Relaxed surfaces of CaMg2Mn2C5N10 (P-1)

Miller indices refer to the conventional cell with roughly a = 5.8 Å, b = 8.8 Å, c = 5.1 Å, alpha = 104.2°, beta = 100.8°, gamma = 109.1°. A slab's termination, or an adsorbate's site, needn't be the most stable one. Unless it was free, the lattice is the bulk crystal's, which may come from another functional.

A (120) slab (20 C, 4 Ca, 8 Mg, 8 Mn and 40 N atoms), relaxed in r2SCAN+rVV10:
80
Lattice="5.1348 0 0 -0.0088 16.7541 0 0 0 24.1585" pbc="T T F"
N 4.483 8.147 7.649
N 4.477 11.962 7.553
N 4.45 1.733 7.735
N 4.47 15.147 7.831
N 4.465 4.992 7.884
C 0.496 8.169 8.046
Ca 3.118 10.054 7.962
C 0.479 11.933 7.985
C 0.539 15.139 7.98
Mn 3.153 0.084 8.133
C 0.478 1.731 8.097
Mg 3.148 13.486 8.148
C 0.511 5.017 8.156
N 1.762 15.128 8.172
Mn 3.12 3.359 8.263
Mg 3.144 6.632 8.264
N 1.632 11.894 8.433
N 1.652 1.726 8.492
N 1.713 5.045 8.463
N 1.662 8.206 8.459
N 3.339 0.167 10.298
N 3.333 13.297 10.275
N 3.326 3.354 10.443
N 3.365 6.735 10.379
N 3.327 10.076 10.357
Mg 1.914 1.734 10.728
Mn 1.934 5.087 10.737
Mn 1.918 8.385 10.744
C 4.492 10.07 10.738
Mg 1.9 11.702 10.681
C 4.464 13.272 10.737
Ca 1.84 15.103 10.652
C 4.468 0.177 10.767
C 4.508 3.375 10.776
C 4.51 6.739 10.82
N 0.551 3.396 11.098
N 0.522 10.065 11.123
N 0.463 0.188 11.23
N 0.461 13.248 11.196
N 0.518 6.742 11.259
N 2.297 1.543 12.923
N 2.236 11.744 12.896
N 2.292 5.237 12.958
N 2.232 8.42 13.033
N 2.2 15.089 13.055
C 3.378 11.746 13.335
C 3.427 1.554 13.386
C 3.423 5.213 13.417
C 3.397 8.415 13.417
Mn 0.837 10.1 13.412
Mn 0.819 13.398 13.417
C 3.379 15.111 13.377
Mg 0.838 16.751 13.425
Ca 0.912 3.382 13.502
Mg 0.854 6.783 13.474
N 4.56 15.13 13.71
N 4.562 8.41 13.799
N 4.523 11.75 13.775
N 4.556 1.565 13.855
N 4.555 5.189 13.88
N 1.109 0.005 15.661
N 1.123 6.591 15.722
N 1.093 10.28 15.696
N 1.041 13.44 15.691
Mg 4.746 11.853 15.89
Mn 4.768 15.126 15.89
Mn 4.743 1.646 16.02
N 0.992 3.357 15.981
Mg 4.742 4.999 16.006
C 2.243 13.468 15.998
C 2.283 0 16.056
C 2.259 10.316 16.109
C 2.216 3.346 16.174
C 2.276 6.552 16.17
Ca 4.772 8.431 16.193
N 3.419 3.338 16.324
N 3.424 13.493 16.27
N 3.437 16.752 16.419
N 3.407 10.338 16.507
N 3.412 6.524 16.602

A (1-31) slab (20 C, 4 Ca, 8 Mg, 8 Mn and 40 N atoms), relaxed in r2SCAN+rVV10:
80
Lattice="8.4329 0 0 -3.6141 10.2152 0 0 0 24.1158" pbc="T T F"
N 5.208 4.576 7.605
N 2.218 2.248 7.661
N 1.994 8.462 7.71
N 8.206 0.274 7.836
Ca 4.569 2.312 7.938
C 1.598 3.26 7.909
N -0.676 6.475 7.858
C 4.453 5.425 8.033
C 1.203 9.336 8.024
C 7.567 1.27 8.117
Mn 1.483 6.435 8.142
C -1.408 7.405 8.122
Mg 1.872 0.231 8.218
N 0.967 4.292 8.187
Mg -1.194 4.424 8.171
Mn 4.089 8.448 8.24
N 4.028 0.008 8.366
N 6.918 2.275 8.429
N -2.152 8.35 8.421
N 3.679 6.282 8.486
N 1.836 0.431 10.337
N 4.467 2.447 10.332
N -1.455 4.476 10.313
N 1.413 6.675 10.311
N 3.97 8.598 10.432
Mn 3.998 0.315 10.706
Mg 6.619 2.359 10.696
Ca 0.904 4.376 10.657
C 6.335 5.445 10.692
Mg 3.535 6.482 10.706
Mn -2.235 8.52 10.697
C 1.061 1.286 10.756
C 3.845 3.413 10.761
C 0.68 7.546 10.76
C 3.261 9.541 10.768
N 6.169 0.268 11.104
N 5.687 6.415 11.06
N 0.292 2.136 11.172
N 3.225 4.374 11.191
N -0.053 8.419 11.207
N 6.449 2.62 12.907
N 3.171 6.665 12.923
N -2.329 8.904 12.942
N 3.841 0.557 13.009
N 0.709 4.625 13.054
C 3.135 1.499 13.346
Mn 6.012 0.51 13.408
Mn 0.198 2.519 13.417
C 5.716 3.494 13.353
Mg 2.86 4.558 13.408
C 0.061 5.595 13.422
C 2.551 7.627 13.353
Mg -0.223 8.681 13.419
C -3.098 9.754 13.358
Ca 5.492 6.664 13.457
N 2.426 2.442 13.682
N 8.174 0.394 13.776
N 4.983 4.365 13.803
N -0.582 6.564 13.801
N 1.929 8.593 13.781
N 2.717 4.758 15.628
N 5.982 0.816 15.748
N 0.115 2.689 15.692
N -0.522 8.765 15.684
Mg 8.138 0.593 15.896
Mn 2.307 2.591 15.874
Mg -0.842 6.616 15.943
N 5.429 6.747 15.927
C -0.629 3.635 15.992
Mn 4.913 4.605 15.973
C -1.171 9.77 15.996
C 5.193 1.703 16.09
C 1.943 5.615 16.081
C 4.798 7.779 16.205
Ca 1.826 8.728 16.176
N 1.804 0.55 16.278
N -1.361 4.564 16.256
N 4.402 2.577 16.404
N 1.188 6.464 16.509
N 4.178 8.791 16.452

A (-211) slab (20 C, 4 Ca, 8 Mg, 8 Mn and 40 N atoms), relaxed in r2SCAN+rVV10:
80
Lattice="8.4459 0 0 -3.6676 10.1809 0 0 0 24.1516" pbc="T T F"
N 5.373 3.601 7.658
N -0.06 5.908 7.678
N 2.799 1.682 7.794
N 2.419 7.936 7.76
N -3.447 9.913 7.845
Ca 6.028 5.861 7.936
C 6.184 2.747 7.955
C 0.528 4.908 8.03
C 3.597 0.818 8.093
C 3.04 6.938 8.079
C -2.655 9.037 8.128
Mg 0.732 1.773 8.217
Mn 3.302 3.762 8.204
Mn 0.311 7.97 8.205
Mg 2.898 9.934 8.209
N 7.009 1.88 8.276
N 1.124 3.887 8.412
N 3.67 5.933 8.427
N -1.86 8.143 8.441
N 0.745 10.125 8.427
N 6.13 5.725 10.327
N 0.964 1.678 10.363
N 3.499 3.696 10.359
N 0.341 7.724 10.372
N 2.934 9.684 10.358
C 1.619 0.717 10.744
Ca 7.072 1.8 10.741
Mn 1.328 3.822 10.734
Mg 3.96 5.787 10.661
Mg -1.812 7.852 10.659
C 3.703 8.788 10.684
Mn 0.77 9.863 10.744
C 4.135 2.756 10.826
C -1.563 4.884 10.801
C 1.088 6.828 10.753
N 4.472 7.891 10.998
N 1.832 5.935 11.135
N -1.393 9.936 11.127
N 4.766 1.82 11.289
N -0.81 4.046 11.279
N 4.087 5.412 12.872
N -1.488 7.639 12.862
N 1.445 3.523 13.016
N 1.003 9.703 13.024
N 7.252 1.568 13.153
C 4.841 4.575 13.35
C -0.857 6.703 13.325
C 2.19 2.631 13.398
Mn 1.949 5.636 13.417
Ca 4.652 7.658 13.409
C 1.659 8.741 13.407
Mn -1.16 9.776 13.407
C 8.021 0.67 13.467
Mg 5.09 1.606 13.491
Mg -0.683 3.671 13.49
N 2.936 1.735 13.779
N 5.594 3.733 13.824
N -0.222 5.762 13.792
N 2.313 7.781 13.788
N -3.324 9.956 13.793
N 5.138 1.316 15.71
N -0.393 3.526 15.724
N 2.153 5.571 15.739
N -1.134 9.514 15.725
Mn 2.966 1.488 15.945
Mn -0.024 5.696 15.947
N 4.715 7.578 15.875
Mg 2.546 7.685 15.934
Mg -3.287 9.706 15.942
C 5.933 0.421 16.023
C 0.238 2.52 16.072
C 2.75 4.55 16.121
C -0.319 8.641 16.059
Ca 5.695 3.597 16.215
C 5.54 6.712 16.196
N 3.057 9.726 16.305
N 0.859 1.523 16.391
N 0.479 7.776 16.357
N 3.338 3.55 16.474
N -2.095 5.858 16.494

A (010) slab (20 C, 4 Ca, 8 Mg, 8 Mn and 40 N atoms), relaxed in r2SCAN+rVV10 with the first 38 atoms held:
80
Lattice="7.0029 0 0 1.0489 8.3674 0 0 0 30.7926" pbc="T T F"
N 3.674 2.061 11.816
N 7.7 6.245 11.816
Ca 7.042 3.974 12.192
Ca 4.065 8.158 12.192
N 6.384 1.703 12.567
N 3.407 5.887 12.567
C 0.225 0.953 13.042
C 4.25 5.137 13.042
N 1.064 0.201 13.52
N 5.09 4.385 13.52
Mg 4.627 2.256 13.799
Mg 1.65 6.44 13.799
N 4.129 0.17 14.284
N 1.152 4.353 14.284
C 1.98 3.513 14.607
C 6.006 7.697 14.607
N 2.811 2.67 14.934
N 6.837 6.854 14.934
Mn 2.209 0.556 15.396
Mn 6.235 4.74 15.396
N 5.71 2.561 15.68
N 2.733 6.745 15.68
C 6.537 1.777 16.135
C 3.56 5.961 16.135
N 0.36 0.993 16.59
N 4.386 5.176 16.59
Mn 3.861 2.998 16.873
Mn 7.887 7.182 16.873
N 3.259 0.884 17.336
N 7.285 5.068 17.336
C 4.09 0.041 17.663
C 1.113 4.224 17.663
N 1.942 3.384 17.985
N 5.968 7.568 17.985
Mg 1.443 1.298 18.47
Mg 5.469 5.482 18.47
N 5.006 3.353 18.75
N 2.029 7.537 18.75
Mn 5.999 0.494 7.846
N 6.651 6.932 7.752
N 2.339 2.417 7.871
C 3.299 1.804 8.228
C 7.449 6.128 8.262
N 4.288 1.127 8.628
N 1.199 5.342 8.791
Mn 0.906 3.252 9.049
Mn 4.961 7.323 9.082
N 0.206 1.035 9.397
N 4.407 5.352 9.602
C 1.076 0.215 9.703
C 5.18 4.437 9.792
N 5.975 3.514 10.016
N 2.983 7.781 10.027
Mg 2.486 5.662 10.494
Mg 5.397 1.542 10.58
N 1.993 3.571 10.887
N 6.043 7.792 10.895
C 2.832 2.815 11.352
C 6.872 7.016 11.361
C 5.84 2.581 19.195
C 2.85 6.755 19.201
N 6.677 1.813 19.642
N 3.677 5.97 19.654
Ca 3.102 3.705 20.088
Ca 7.068 7.944 20.181
N 2.379 1.546 20.482
N 6.418 5.625 20.556
C 3.179 0.696 20.893
C 7.281 4.91 21.03
N 5.014 8.231 21.284
N 1.158 4.176 21.492
Mg 0.55 2.018 21.561
Mg 4.525 6.252 21.592
N 0.362 0.043 22.103
N 4.163 4.222 22.265
C 5.108 3.418 22.516
C 2.125 7.541 22.534
N 6.017 2.685 22.725
N 2.879 6.643 22.939
Mn 2.4 4.748 23.01

A (010) slab (20 C, 4 Ca, 8 Mg, 8 Mn and 40 N atoms), relaxed in r2SCAN+rVV10:
80
Lattice="7.0029 0 0 1.0489 8.3674 0 0 0 30.7926" pbc="T T F"
Ca 0.093 0.053 7.713
N 2.499 1.152 7.717
C 3.618 0.69 7.919
N 7.616 6.241 8.038
N 4.737 0.193 8.131
C 1.353 5.335 8.412
N 2.095 4.445 8.804
Mg 5.803 6.628 9.141
Mg 1.778 2.443 9.221
N 5.302 4.591 9.593
C 6.048 3.668 9.818
N 0.993 0.223 9.882
C 2.956 7.799 10.037
N 6.822 2.722 10.074
N 3.895 7.02 10.191
Mn 3.331 4.895 10.519
Mn 6.268 0.789 10.909
N 2.748 2.747 11.039
N 6.731 7.02 11.042
C 7.551 6.192 11.444
C 3.579 1.958 11.472
N 4.404 1.168 11.912
N 1.365 5.378 11.851
Mn 0.852 3.231 12.148
Mn 4.884 7.35 12.184
N 4.267 5.256 12.607
N 0.291 1.142 12.772
C 5.107 4.425 12.935
C 1.115 0.268 13.032
N 5.946 3.59 13.257
N 2.984 7.767 13.288
Mg 2.462 5.683 13.746
Mg 5.44 1.511 13.828
N 1.994 3.575 14.053
N 6.012 7.748 14.088
C 2.832 2.816 14.52
C 6.861 6.997 14.552
N 3.673 2.056 14.985
N 7.715 6.25 15.012
Ca 7.042 3.99 15.369
Ca 4.066 8.153 15.415
N 6.386 1.72 15.8
N 3.393 5.893 15.773
C 4.247 5.146 16.232
C 0.225 0.96 16.265
N 1.062 0.2 16.731
N 5.096 4.395 16.697
Mg 4.619 2.265 16.957
Mg 1.643 6.46 17.038
N 4.113 0.185 17.527
N 1.122 4.376 17.496
C 1.941 3.508 17.752
C 6.001 7.718 17.848
N 2.765 2.634 18.012
N 6.841 6.887 18.176
Mn 2.204 0.544 18.637
Mn 6.225 4.794 18.6
N 5.655 2.608 18.872
N 2.741 6.765 18.932
C 6.48 1.818 19.313
C 3.558 5.951 19.34
N 0.308 1.029 19.746
N 4.378 5.123 19.742
Mn 3.792 2.986 19.874
Mn 7.778 7.248 20.266
N 7.214 5.124 20.593
N 3.238 1.053 20.707
C 1.15 4.345 20.746
N 2.064 3.553 20.901
C 4.012 0.107 20.965
N 5.806 7.552 21.192
Mg 1.28 1.333 21.564
Mg 5.306 5.514 21.644
N 2.015 7.698 21.977
C 2.755 6.807 22.371
N 5.325 3.581 22.652
N 3.493 5.9 22.747
C 6.445 3.086 22.865
N 0.562 2.625 23.067
Ca 2.963 3.721 23.072

A (-211) slab (30 C, 6 Ca, 12 Mg, 12 Mn and 60 N atoms), relaxed in r2SCAN+rVV10 with the first 40 atoms held:
120
Lattice="8.4459 0 0 -3.6676 10.1809 0 0 0 29.5257" pbc="T T F"
N 4.078 5.437 12.884
N -1.492 7.619 12.901
N 1.483 3.486 12.963
N 1.029 9.673 12.954
N 7.285 1.521 13.109
C 4.843 4.58 13.309
Mg 5.097 1.587 13.411
C 2.223 2.62 13.419
Mg -0.652 3.653 13.427
Mn 1.926 5.638 13.419
C -0.874 6.684 13.391
Ca 4.612 7.711 13.419
C 1.652 8.737 13.447
Mn -1.149 9.783 13.42
C 8.048 0.661 13.53
N 5.606 3.72 13.729
N 2.962 1.754 13.876
N -0.251 5.748 13.885
N 2.27 7.802 13.938
N -3.301 9.985 13.954
N 5.245 1.22 15.571
N -0.325 3.402 15.588
N 2.196 5.456 15.641
N -1.017 9.45 15.65
N 4.784 7.484 15.796
C 6.01 0.363 15.996
Mn 3.093 1.421 16.106
C 0.293 2.467 16.078
Ca 5.779 3.494 16.106
C 2.819 4.52 16.134
Mn 0.018 5.566 16.107
Mg 2.596 7.551 16.098
C -0.278 8.584 16.106
Mg -3.153 9.617 16.115
C 5.547 6.624 16.217
N 3.106 9.684 16.417
N 0.916 1.531 16.572
N 3.437 3.585 16.625
N 6.312 5.768 16.642
N 0.461 7.718 16.563
N 5.369 3.616 7.652
N -0.075 5.914 7.679
N 2.402 7.938 7.742
N 2.802 1.697 7.771
N -3.451 9.915 7.819
C 6.18 2.757 7.938
Ca 6.018 5.876 7.949
C 0.521 4.916 8.026
C 3.59 0.825 8.075
C 3.027 6.948 8.075
C -2.664 9.043 8.126
Mg 0.732 1.779 8.19
N 7.005 1.886 8.248
Mn 3.299 3.777 8.195
Mn 0.295 7.974 8.203
Mg 2.889 9.939 8.179
N 1.125 3.897 8.402
N 3.661 5.95 8.44
N 0.729 10.126 8.414
N -1.873 8.153 8.463
N 0.972 1.67 10.328
N 3.507 3.712 10.349
N 6.122 5.73 10.343
N 2.931 9.686 10.318
N 0.327 7.721 10.367
C 1.61 0.716 10.748
Ca 7.079 1.796 10.715
Mn 1.342 3.818 10.726
Mg 3.953 5.802 10.678
Mg -1.818 7.852 10.694
C 3.697 8.8 10.669
Mn 0.764 9.854 10.728
C 4.134 2.762 10.804
C -1.56 4.89 10.798
C 1.075 6.836 10.767
N 4.461 7.909 11.015
N 1.822 5.952 11.166
N -1.413 9.942 11.169
N 4.759 1.815 11.253
N -0.794 4.05 11.255
N 2.739 7.154 18.27
N -2.815 9.39 18.272
N 3.357 1.262 18.357
N 0.122 5.252 18.36
N 5.929 3.296 18.511
C 3.504 6.315 18.727
C -2.19 8.442 18.721
C 4.002 0.307 18.778
Mn 1.181 1.35 18.797
Mg 3.763 3.352 18.832
C 0.87 4.369 18.759
Mg 6.437 5.403 18.848
Mn 0.603 7.386 18.799
Ca 3.311 9.408 18.811
C 6.693 2.404 18.856
N 7.459 1.518 19.208
N 1.617 3.484 19.159
N 4.268 5.474 19.183
N -1.562 7.492 19.177
N 0.973 9.534 19.198
N 1.216 1.078 21.112
N 3.818 3.051 21.063
N -1.716 5.254 21.086
N 0.819 7.307 21.124
Mg 7.502 1.266 21.347
Mn 1.649 3.23 21.322
Mn -1.355 7.428 21.331
N 3.385 9.318 21.278
Mg 1.212 9.425 21.335
C 4.609 2.161 21.4
C 2.022 0.198 21.451
C -1.083 4.256 21.45
C 1.423 6.288 21.5
Ca 4.373 5.329 21.576
C 4.21 8.447 21.588
N 5.396 1.289 21.706
N -0.458 3.266 21.784
N 2.019 5.291 21.847
N -0.857 9.507 21.755
N 5.021 7.589 21.875

A (1-31) slab (30 C, 6 Ca, 12 Mg, 12 Mn and 60 N atoms), relaxed in r2SCAN+rVV10 with the first 40 atoms held:
120
Lattice="8.4329 0 0 -3.6141 10.2152 0 0 0 29.4802" pbc="T T F"
N 6.472 2.656 12.893
N 3.188 6.68 12.874
N -2.395 8.912 12.885
N 3.789 0.583 12.98
N 0.706 4.654 13.095
C 2.549 7.637 13.291
Mn 6.016 0.523 13.353
C 3.114 1.517 13.399
Mn 0.212 2.512 13.445
C 5.738 3.499 13.403
Mg 2.876 4.562 13.423
Ca 5.523 6.625 13.399
Mg -0.262 8.687 13.375
C -3.125 9.75 13.395
C 0.064 5.612 13.507
N 1.907 8.595 13.703
N 2.438 2.452 13.818
N 8.188 0.378 13.905
N 5.008 4.337 13.913
N -0.575 6.57 13.924
N 5.871 0.905 15.567
N 2.691 4.864 15.575
N -0.593 8.888 15.557
N 0.008 2.791 15.662
N 5.358 6.863 15.778
Mn 2.235 2.731 16.035
C -1.232 9.845 15.973
Mg 8.004 0.68 16.057
C 5.141 1.743 16.078
C -0.667 3.725 16.081
Mn 4.864 4.72 16.127
C 1.958 5.708 16.085
Mg -0.905 6.771 16.105
Ca 1.742 8.833 16.081
C 4.716 7.821 16.189
N 1.74 0.588 16.385
N -1.343 4.66 16.501
N 4.407 2.587 16.587
N 1.227 6.546 16.595
N 4.077 8.778 16.606
N 2.233 2.246 7.647
N 5.222 4.567 7.607
N 1.992 8.45 7.69
N 8.21 0.268 7.802
N -0.671 6.465 7.846
Ca 4.584 2.302 7.937
C 1.612 3.252 7.916
C 4.459 5.411 8.029
C 1.207 9.326 8.014
C 7.578 1.261 8.106
Mn 1.483 6.422 8.136
C -1.405 7.396 8.102
Mg 1.878 0.226 8.194
N 0.981 4.279 8.213
Mg -1.177 4.412 8.17
Mn 4.089 8.44 8.206
N 6.936 2.264 8.439
N -2.151 8.343 8.393
N 0.422 10.213 8.365
N 3.678 6.266 8.476
N 1.829 0.434 10.305
N 4.477 2.448 10.326
N -1.437 4.47 10.305
N 1.408 6.676 10.302
N 3.953 8.601 10.387
Mn 3.989 0.32 10.711
Mg 6.634 2.365 10.704
Ca 0.909 4.381 10.695
C 6.344 5.44 10.664
Mg 3.533 6.479 10.688
Mn -2.258 8.53 10.67
C 3.258 9.544 10.747
C 1.073 1.284 10.764
C 3.855 3.403 10.776
C 0.667 7.539 10.751
N 5.688 6.411 11.013
N 6.178 0.273 11.108
N 0.319 2.129 11.22
N 3.235 4.357 11.227
N -0.076 8.407 11.196
N 7.644 0.885 18.253
N 2.127 3.113 18.26
N -1.091 7.051 18.284
N 4.701 4.97 18.372
N 1.577 9.047 18.467
C 7.025 1.84 18.704
C 1.373 3.959 18.716
C 4.007 5.915 18.733
C -1.834 7.919 18.729
Ca 1.537 0.862 18.786
Mg 4.246 2.878 18.777
Mn -1.543 4.923 18.77
Mn 1.09 6.928 18.81
Mg 3.733 8.979 18.793
C 0.921 10.018 18.816
N 3.312 6.857 19.093
N 3.883 0.773 19.175
N 6.402 2.795 19.154
N 0.617 4.808 19.174
N -2.576 8.782 19.178
N 3.944 2.979 21.04
N 3.587 9.192 21.004
N -1.589 5.244 21.115
N 0.983 7.115 21.087
Mg 3.623 0.831 21.31
N 1.465 0.964 21.267
Mg 0.568 5.016 21.286
Mn 3.177 7.018 21.275
Mn -2.651 9.035 21.345
C 3.301 3.982 21.374
C 0.237 8.062 21.378
Ca 6.295 2.941 21.543
C 6.058 6.132 21.466
C 2.806 10.046 21.451
C 0.834 1.99 21.564
N -0.496 8.993 21.634
N 2.669 4.975 21.678
N 0.213 2.997 21.832
N 5.273 7.007 21.79
N 5.657 0.676 21.873

A (120) slab (30 C, 6 Ca, 12 Mg, 12 Mn and 60 N atoms), relaxed in r2SCAN+rVV10 with the first 40 atoms held:
120
Lattice="5.1348 0 0 -0.0088 16.7541 0 0 0 29.53" pbc="T T F"
N 2.314 1.571 12.882
N 2.311 5.201 12.886
N 2.29 11.781 12.918
N 2.235 8.382 12.981
N 2.247 15.112 13.113
Mg 0.845 0.012 13.446
C 3.413 1.571 13.419
Ca 0.845 3.383 13.422
C 3.411 5.195 13.425
Mg 0.845 6.754 13.398
C 3.404 8.394 13.358
Mn 0.862 10.113 13.381
C 3.408 11.76 13.422
Mn 0.819 13.406 13.463
C 3.412 15.126 13.486
N 4.569 8.408 13.731
N 4.526 11.739 13.926
N 4.58 15.138 13.863
N 4.513 1.565 13.958
N 4.511 5.194 13.963
N 1.224 0.061 15.604
N 1.239 6.606 15.567
N 1.236 10.235 15.572
N 1.161 13.416 15.667
N 1.181 3.392 15.799
C 2.329 13.428 16.044
C 2.342 0.04 16.108
Mn 4.888 1.686 16.149
Mg 4.905 5.046 16.132
C 2.339 6.605 16.105
Ca 4.905 8.417 16.108
C 2.336 10.229 16.111
Mg 4.905 11.788 16.084
Mn 4.922 15.148 16.067
C 2.346 3.406 16.172
N 3.494 13.442 16.417
N 3.514 3.418 16.549
N 3.46 0.019 16.612
N 3.439 6.599 16.644
N 3.436 10.228 16.648
N 4.469 8.154 7.623
N 4.482 11.964 7.581
N 4.433 1.728 7.705
N 4.444 4.992 7.83
N 4.468 15.147 7.833
C 0.479 8.18 8.026
Ca 3.111 10.064 7.971
C 0.482 11.941 8.018
C 0.533 15.135 8.009
Mn 3.143 0.076 8.133
C 0.46 1.718 8.073
C 0.49 5.017 8.101
Mn 3.097 3.352 8.207
Mg 3.124 6.635 8.219
Mg 3.15 13.491 8.178
N 1.753 15.122 8.224
N 1.693 5.045 8.407
N 1.644 8.219 8.445
N 1.633 1.705 8.474
N 1.634 11.907 8.47
N 3.348 0.174 10.291
N 3.352 6.731 10.329
N 3.356 13.305 10.297
N 3.307 3.354 10.377
N 3.337 10.073 10.362
Mg 1.912 1.729 10.711
C 4.487 3.368 10.71
Mn 1.931 5.075 10.687
Mn 1.911 8.382 10.726
C 4.5 10.083 10.747
Mg 1.923 11.717 10.717
Ca 1.868 15.107 10.71
C 4.466 0.174 10.786
C 4.493 6.723 10.776
C 4.477 13.285 10.784
N 0.53 3.383 11.037
N 0.531 10.092 11.136
N 0.499 6.714 11.22
N 0.452 0.176 11.272
N 0.465 13.263 11.265
N 0.116 5.085 18.309
N 0.163 11.624 18.258
N 0.141 15.291 18.265
N 0.085 1.708 18.395
N 0.086 8.416 18.493
C 1.284 11.626 18.744
C 1.264 15.269 18.746
Mg 3.827 0.083 18.813
C 1.25 1.717 18.783
Mn 3.839 3.418 18.804
C 1.257 5.077 18.754
Mn 3.819 6.724 18.843
C 1.263 8.432 18.82
Mg 3.839 10.07 18.819
Ca 3.873 13.447 18.819
N 2.413 1.727 19.168
N 2.399 5.069 19.201
N 2.443 8.446 19.153
N 2.402 11.626 19.238
N 2.386 15.249 19.232
N 4.107 3.581 21.085
N 4.057 6.755 21.123
N 4.118 10.094 21.056
N 4.109 16.647 21.059
Mg 2.627 5.165 21.311
Mn 2.654 8.448 21.322
N 3.99 13.432 21.305
C 0.126 6.783 21.428
Mn 2.608 11.724 21.397
Mg 2.593 15.063 21.352
C 0.137 3.62 21.504
C 0.156 10.082 21.457
C 0.074 13.419 21.52
C 0.126 16.613 21.511
Ca 2.64 1.735 21.559
N 1.307 6.808 21.699
N 1.275 13.407 21.696
N 1.317 10.072 21.825
N 1.282 3.646 21.907
N 1.261 16.59 21.949
